Relaxed structures from a DFT study of the Σ59 (7-13)[11-2] symmetric tilt grain boundary in rock-salt TaC

They can include metastable forms and reference structures, such as a clean host or a free molecule. Learned potentials proposed many of the starting structures, and made any amorphous part.

One form of the boundary (44 C and 44 Ta atoms), relaxed in r2SCAN:
88
Lattice="5.4647 0 0 0.9108 6.9958 0 0 0 26.5307" pbc="T T T"
C 3.184 2.429 0.092
Ta 2.326 0.408 0.445
C 2.283 5.391 0.716
Ta 1.343 3.366 0.96
C 0.455 1.371 1.295
Ta 5.964 6.346 1.562
C 5.002 4.344 1.892
Ta 3.994 2.367 2.153
C 3.168 0.295 2.401
Ta 3.143 5.256 2.801
C 2.276 3.273 3.082
Ta 1.359 1.304 3.31
C 1.379 6.226 3.64
Ta 5.901 4.139 3.798
Ta 4.149 0.246 4.221
C 5.023 2.215 4.164
C 4.111 5.129 4.851
C 2.45 1.089 5.594
Ta 3.643 2.966 5.594
Ta 2.343 6.23 5.594
C 4.111 5.129 6.338
Ta 4.149 0.246 6.967
C 5.023 2.215 7.025
Ta 5.901 4.139 7.391
C 1.379 6.226 7.549
Ta 1.359 1.304 7.878
C 2.276 3.273 8.106
Ta 3.143 5.256 8.388
C 3.168 0.295 8.787
Ta 3.994 2.367 9.035
C 5.002 4.344 9.297
Ta 5.964 6.346 9.626
C 0.455 1.371 9.893
Ta 1.343 3.366 10.229
C 2.283 5.391 10.473
Ta 2.326 0.408 10.744
C 3.184 2.429 11.097
Ta 4.094 4.444 11.311
C 5.018 6.459 11.656
Ta 5.03 1.48 11.922
C 0.455 3.498 12.227
Ta 1.346 5.516 12.532
C 1.357 0.537 12.798
Ta 2.281 2.551 13.143
C 3.192 4.567 13.357
Ta 4.05 6.588 13.71
C 4.092 1.604 13.981
Ta 5.032 3.63 14.225
C 5.921 5.625 14.561
Ta 0.412 0.65 14.828
C 1.374 2.651 15.157
Ta 2.381 4.629 15.419
C 3.208 6.701 15.667
Ta 3.233 1.74 16.066
C 4.1 3.723 16.348
Ta 5.017 5.692 16.576
C 4.996 0.77 16.905
Ta 0.474 2.857 17.063
C 1.353 4.781 17.429
Ta 2.226 6.75 17.487
C 2.264 1.867 18.116
Ta 4.032 0.766 18.86
Ta 2.732 4.03 18.86
C 3.926 5.906 18.86
C 2.264 1.867 19.603
Ta 2.226 6.75 20.233
C 1.353 4.781 20.29
Ta 0.474 2.857 20.656
C 4.996 0.77 20.814
Ta 5.017 5.692 21.143
C 4.1 3.723 21.372
Ta 3.233 1.74 21.653
C 3.208 6.701 22.052
Ta 2.381 4.629 22.301
C 1.374 2.651 22.562
Ta 0.412 0.65 22.891
C 5.921 5.625 23.159
Ta 5.032 3.63 23.494
C 4.092 1.604 23.738
Ta 4.05 6.588 24.009
C 3.192 4.567 24.362
Ta 2.281 2.551 24.576
C 1.357 0.537 24.921
Ta 1.346 5.516 25.187
C 0.455 3.498 25.492
Ta 5.03 1.48 25.798
C 5.018 6.459 26.063
Ta 4.094 4.444 26.408

One form of the boundary (42 C and 42 Ta atoms), relaxed in r2SCAN:
84
Lattice="5.4647 0 0 0.9108 6.9958 0 0 0 25.8535" pbc="T T T"
C 2.974 2.462 0.099
Ta 2.076 0.443 0.473
C 2.076 5.411 0.681
Ta 1.151 3.416 1.016
C 0.237 1.407 1.267
Ta 5.752 6.35 1.578
C 4.802 4.363 1.877
Ta 3.875 2.36 2.118
C 2.98 0.346 2.441
Ta 2.968 5.284 2.7
C 2.075 3.299 3.1
Ta 1.039 1.357 3.328
C 1.128 6.253 3.597
Ta 5.674 4.2 3.952
C 4.776 2.248 4.235
Ta 3.864 0.322 4.283
C 3.898 5.242 4.711
Ta 3.016 3.079 5.117
C 2.109 1.147 5.377
Ta 2.203 6.233 5.376
C 4.456 4.755 5.931
Ta 0.709 4.267 7.076
C 1.562 6.19 7.334
Ta 1.694 1.16 7.555
C 2.515 3.206 7.7
Ta 3.422 5.191 8.178
C 3.373 0.284 8.388
Ta 4.206 2.286 8.762
C 5.231 4.298 8.974
Ta 6.096 6.366 9.223
C 0.657 1.334 9.539
Ta 1.526 3.332 9.841
C 2.474 5.362 10.129
Ta 2.478 0.375 10.468
C 3.396 2.416 10.701
Ta 4.337 4.433 11.001
C 5.2 6.435 11.322
Ta 5.21 1.433 11.587
C 0.666 3.469 11.898
Ta 1.572 5.509 12.14
C 1.572 0.502 12.48
Ta 2.502 2.508 12.708
C 3.402 4.534 13.026
Ta 4.3 6.552 13.399
C 4.299 1.585 13.608
Ta 5.225 3.58 13.943
C 6.138 5.589 14.194
Ta 0.623 0.646 14.504
C 1.574 2.633 14.804
Ta 2.501 4.636 15.045
C 3.396 6.65 15.368
Ta 3.408 1.711 15.626
C 4.301 3.697 16.027
Ta 5.337 5.639 16.255
C 5.248 0.743 16.524
Ta 0.702 2.796 16.879
C 1.599 4.748 17.161
Ta 2.512 6.674 17.21
C 2.477 1.754 17.638
Ta 3.359 3.917 18.043
Ta 4.173 0.762 18.303
C 4.266 5.849 18.304
C 1.919 2.24 18.858
Ta 5.667 2.728 20.003
C 4.814 0.806 20.26
Ta 4.682 5.836 20.482
C 3.86 3.79 20.627
Ta 2.953 1.805 21.105
C 3.002 6.711 21.314
Ta 2.169 4.71 21.689
C 1.144 2.698 21.901
Ta 0.279 0.63 22.15
C 5.719 5.662 22.466
Ta 4.85 3.664 22.768
C 3.901 1.634 23.056
Ta 3.897 6.621 23.395
C 2.98 4.58 23.628
Ta 2.038 2.563 23.928
C 1.175 0.561 24.249
Ta 1.165 5.563 24.513
C 5.709 3.527 24.825
Ta 4.803 1.487 25.066
C 4.804 6.494 25.407
Ta 3.873 4.487 25.635

One form of the boundary (42 C and 42 Ta atoms), relaxed in r2SCAN:
84
Lattice="5.4647 0 0 0.9108 6.9958 0 0 0 25.4222" pbc="T T T"
C 4.502 4.131 0.127
Ta 3.585 2.124 0.467
C 2.677 0.094 0.711
Ta 2.673 5.058 1.017
C 1.744 3.071 1.289
Ta 0.903 1.047 1.582
C 0.845 6.038 1.903
Ta 5.376 4.025 2.145
C 4.477 1.998 2.448
Ta 4.433 6.97 2.781
C 3.566 4.966 3.065
Ta 2.612 3.013 3.431
C 1.765 0.927 3.65
Ta 1.664 5.895 3.848
C 0.825 3.895 4.208
Ta 5.409 1.877 4.294
C 5.467 6.859 4.894
Ta 4.582 4.803 5.081
C 3.551 2.848 5.344
Ta 2.791 0.781 5.574
C 3.101 6.104 6.681
Ta 4.711 2.601 7.056
C 5.556 4.516 7.073
Ta 0.9 6.509 7.215
C 1.019 1.578 7.502
C 2.802 5.539 7.961
Ta 1.806 3.552 8.081
Ta 2.71 0.637 8.495
C 3.684 2.623 8.844
Ta 4.58 4.676 9.139
C 5.523 6.655 9.277
Ta 5.517 1.623 9.706
C 0.969 3.694 9.948
Ta 1.886 5.725 10.226
C 1.872 0.731 10.538
Ta 2.798 2.75 10.832
C 3.677 4.767 11.139
Ta 4.588 6.767 11.351
C 4.61 1.794 11.708
Ta 5.533 3.835 11.912
C 0.968 5.834 12.249
Ta 0.962 0.839 12.589
C 1.874 2.865 12.838
Ta 2.791 4.872 13.178
C 3.699 6.902 13.422
Ta 3.703 1.938 13.728
C 4.632 3.925 14
Ta 5.472 5.949 14.293
C 5.531 0.958 14.614
Ta 0.999 2.971 14.856
C 1.898 4.997 15.159
Ta 1.943 0.025 15.492
C 2.81 2.03 15.777
Ta 3.763 3.983 16.142
C 4.61 6.069 16.361
Ta 4.711 1.101 16.559
C 5.551 3.101 16.919
Ta 0.967 5.119 17.005
C 0.908 0.137 17.605
Ta 1.793 2.193 17.792
C 2.824 4.148 18.055
Ta 3.585 6.215 18.285
C 3.275 0.892 19.392
C 0.819 2.48 19.785
Ta 1.664 4.394 19.767
Ta 5.476 0.487 19.926
C 5.357 5.418 20.213
C 3.573 1.457 20.672
Ta 4.57 3.444 20.792
Ta 3.666 6.359 21.206
C 2.692 4.373 21.555
Ta 1.795 2.319 21.851
C 0.853 0.341 21.988
Ta 0.858 5.373 22.417
C 5.406 3.302 22.659
Ta 4.489 1.271 22.938
C 4.503 6.265 23.249
Ta 3.577 4.246 23.543
C 2.699 2.228 23.85
Ta 1.788 0.229 24.063
C 1.765 5.202 24.419
Ta 0.843 3.161 24.623
C 5.407 1.162 24.96
Ta 5.413 6.157 25.301

One form of the boundary (84 C and 84 Ta atoms), relaxed in r2SCAN:
168
Lattice="6.3754 6.9958 0 -4.5539 6.9958 0 0 0 25.5623" pbc="T T T"
C -0.501 7.608 0.127
C 4.956 7.612 0.138
Ta -1.425 5.617 0.508
Ta 4.058 5.592 0.461
C -2.318 3.567 0.722
C 3.148 3.568 0.73
Ta -2.324 8.537 1.039
Ta 3.126 8.532 1.015
C -3.25 6.543 1.288
C 2.216 6.546 1.303
Ta 1.368 4.527 1.599
Ta 2.267 11.504 1.592
C 0.409 2.515 1.92
C 1.31 9.507 1.875
Ta 0.377 7.505 2.144
Ta 5.89 7.471 2.133
C -0.511 5.475 2.472
C 4.944 5.474 2.454
Ta -1.463 3.447 2.775
Ta -0.538 10.439 2.786
C 4.043 8.436 3.049
C -1.426 8.446 3.081
Ta -2.341 6.482 3.447
Ta 3.078 6.474 3.436
C 3.148 11.415 3.64
C 2.241 4.394 3.683
Ta 1.208 2.361 3.876
Ta 2.171 9.379 3.981
C -4.169 7.367 4.19
C 1.289 7.369 4.203
Ta 0.404 5.338 4.321
Ta 1.331 12.374 4.302
C -0.456 3.333 4.924
C 0.46 10.342 4.88
Ta -0.411 8.275 5.082
Ta 4.96 8.309 5.112
C 4.038 6.296 5.346
C -1.435 6.338 5.378
Ta -2.207 4.267 5.583
Ta 3.271 4.252 5.591
C 3.207 9.352 5.83
C -1.923 9.638 6.74
C -0.392 1.022 7.117
Ta -0.285 6.132 7.108
Ta 5.187 6.09 7.083
C 0.559 8.032 7.123
Ta 1.636 9.941 7.067
Ta 0.398 3.018 7.251
C 2.432 12.036 7.512
C 1.464 5.113 7.611
C -2.218 9.042 7.999
Ta -3.197 7.06 8.149
Ta 2.297 7.153 8.146
C 3.202 9.122 8.366
Ta -2.304 4.115 8.64
Ta 3.179 4.153 8.563
C 4.142 6.149 8.884
C -1.319 6.155 8.899
Ta 4.967 8.245 9.139
Ta -0.414 8.225 9.214
C -0.402 3.179 9.361
C 0.501 10.181 9.365
Ta 0.484 5.137 9.765
Ta 1.389 12.114 9.769
C -4.047 7.212 10.006
C 1.424 7.218 10.017
Ta 1.421 2.254 10.298
Ta 2.263 9.277 10.353
C 2.326 4.26 10.574
C 3.234 11.252 10.631
Ta -2.2 6.27 10.9
Ta 3.261 6.271 10.902
C -1.342 8.289 11.204
C 4.135 8.285 11.207
Ta -1.333 3.284 11.462
Ta -0.452 10.29 11.463
C -0.399 5.318 11.775
C 0.503 12.315 11.783
Ta 6.024 7.337 11.978
Ta 0.505 7.361 12
C 0.508 2.358 12.322
C 1.402 9.351 12.38
Ta 1.421 4.364 12.617
Ta 2.309 11.357 12.659
C -3.134 6.379 12.919
C 2.323 6.384 12.908
Ta -2.236 8.399 13.243
Ta 3.246 8.375 13.289
C -1.327 10.424 13.511
C 4.14 10.425 13.503
Ta -1.304 5.46 13.797
Ta 4.146 5.455 13.82
C -0.395 7.446 14.084
C 5.072 7.449 14.07
Ta -0.445 2.487 14.373
Ta 0.454 9.465 14.38
C 0.511 4.485 14.657
C 1.413 11.477 14.701
Ta -4.069 6.52 14.914
Ta 1.445 6.486 14.925
C -3.123 8.518 15.235
C 2.333 8.517 15.253
Ta 2.36 3.553 15.567
Ta 3.285 10.545 15.556
C -2.222 5.556 15.831
C 3.247 5.546 15.862
Ta -1.256 7.517 16.217
Ta 4.163 7.509 16.228
C -1.326 2.577 16.421
C -0.419 9.597 16.464
Ta 0.613 11.631 16.657
Ta -0.35 4.612 16.762
C 0.533 6.623 16.984
C 5.991 6.625 16.971
Ta 0.491 1.618 17.083
Ta 1.418 8.653 17.102
C 1.361 3.649 17.661
C 2.278 10.659 17.705
Ta -3.139 5.683 17.893
Ta 2.232 5.717 17.863
C -2.217 7.695 18.128
C 3.257 7.654 18.159
Ta -1.45 9.739 18.372
Ta 4.028 9.725 18.364
C -1.386 4.639 18.611
C 3.745 4.353 19.522
Ta 0.186 4.051 19.849
C 1.263 5.96 19.904
Ta -3.365 7.902 19.864
Ta 2.107 7.859 19.889
C 2.213 12.969 19.898
Ta 1.423 10.973 20.032
C -0.611 1.956 20.293
C 0.358 8.879 20.392
C 4.039 4.95 20.781
Ta -0.475 6.839 20.927
Ta 5.019 6.932 20.93
C -1.381 4.869 21.147
Ta -1.358 9.839 21.344
Ta 4.126 9.876 21.421
C -2.32 7.842 21.665
C 3.141 7.837 21.681
Ta -3.145 5.747 21.921
Ta 2.236 5.766 21.995
C 1.321 3.811 22.146
C 2.224 10.813 22.143
Ta 0.433 1.878 22.55
Ta 1.337 8.855 22.546
C 0.398 6.774 22.799
C 5.868 6.779 22.787
Ta -0.442 4.714 23.134
Ta 0.4 11.738 23.079
C -1.412 2.74 23.412
C -0.504 9.732 23.356
Ta -1.439 7.721 23.683
Ta 4.022 7.722 23.682
C -2.313 5.707 23.988
C 3.164 5.703 23.985
Ta 2.274 3.702 24.244
Ta 3.155 10.708 24.243
C 1.319 1.677 24.564
C 2.22 8.674 24.556
Ta 1.317 6.63 24.781
Ta -4.203 6.655 24.759
C 1.313 11.633 25.103
C 0.42 4.641 25.161
Ta -0.487 2.635 25.44
Ta 0.4 9.628 25.398

The cleaved cell (44 C and 44 Ta atoms, net moment 0.8 μB), relaxed in r2SCAN:
88
Lattice="5.4647 0 0 0.9108 6.9958 0 0 0 39.5307" pbc="T T F"
Ta 2.462 6.199 7.038
C 2.356 1.101 7.12
Ta 3.196 3.057 7.591
C 4.099 5.157 7.592
Ta 4.057 0.2 8.136
C 4.973 2.224 8.223
Ta 5.787 4.225 8.606
C 1.396 6.224 8.807
Ta 1.238 1.322 9.111
C 2.275 3.264 9.413
Ta 3.174 5.287 9.765
C 3.2 0.305 10.018
Ta 4.107 2.308 10.379
C 5.022 4.339 10.579
Ta 6.003 6.334 10.861
C 0.467 1.369 11.19
Ta 1.394 3.377 11.429
C 2.289 5.397 11.788
Ta 2.301 0.423 12.016
C 3.197 2.432 12.378
Ta 4.114 4.459 12.607
C 5.037 6.468 12.919
Ta 5.045 1.482 13.229
C 0.479 3.498 13.486
Ta 1.365 5.505 13.824
C 1.39 0.539 14.065
Ta 2.301 2.565 14.43
C 3.22 4.573 14.634
Ta 4.069 6.599 14.987
C 4.113 1.61 15.262
Ta 5.05 3.636 15.532
C 5.944 5.629 15.837
Ta 0.444 0.651 16.089
C 1.401 2.654 16.434
Ta 2.417 4.627 16.692
C 3.231 6.704 16.952
Ta 3.261 1.755 17.337
C 4.114 3.73 17.65
Ta 5.048 5.695 17.837
C 5.02 0.776 18.184
Ta 0.495 2.862 18.331
C 1.38 4.786 18.702
Ta 2.249 6.76 18.765
C 2.283 1.873 19.393
Ta 4.043 0.758 20.139
Ta 2.74 4.027 20.156
C 3.935 5.907 20.15
C 2.268 1.855 20.879
Ta 2.218 6.739 21.509
C 1.345 4.774 21.566
Ta 0.47 2.851 21.935
C 4.991 0.764 22.096
Ta 5.001 5.688 22.409
C 4.094 3.714 22.651
Ta 3.22 1.726 22.92
C 3.201 6.694 23.337
Ta 2.373 4.624 23.568
C 1.367 2.646 23.841
Ta 0.407 0.648 24.164
C 5.912 5.617 24.431
Ta 5.024 3.615 24.786
C 4.089 1.6 25.019
Ta 4.051 6.584 25.296
C 3.184 4.56 25.637
Ta 2.271 2.54 25.851
C 1.35 0.534 26.206
Ta 1.337 5.525 26.456
C 5.905 3.5 26.765
Ta 5.014 1.482 27.107
C 5.011 6.454 27.32
Ta 4.078 4.445 27.712
C 3.187 2.423 27.929
Ta 2.332 0.371 28.259
C 2.276 5.394 28.532
Ta 1.366 3.39 28.717
C 0.449 1.366 29.095
Ta 5.917 6.32 29.324
C 4.981 4.333 29.711
Ta 3.993 2.382 30.032
C 3.204 0.292 30.287
Ta 3.128 5.261 30.763
C 2.226 3.271 30.875
Ta 1.304 1.318 30.968
C 1.356 6.25 31.419
Ta 5.811 4.17 31.596
C 5.089 2.141 31.968
Ta 4.245 0.143 32.08
C 4.29 5.315 32.492
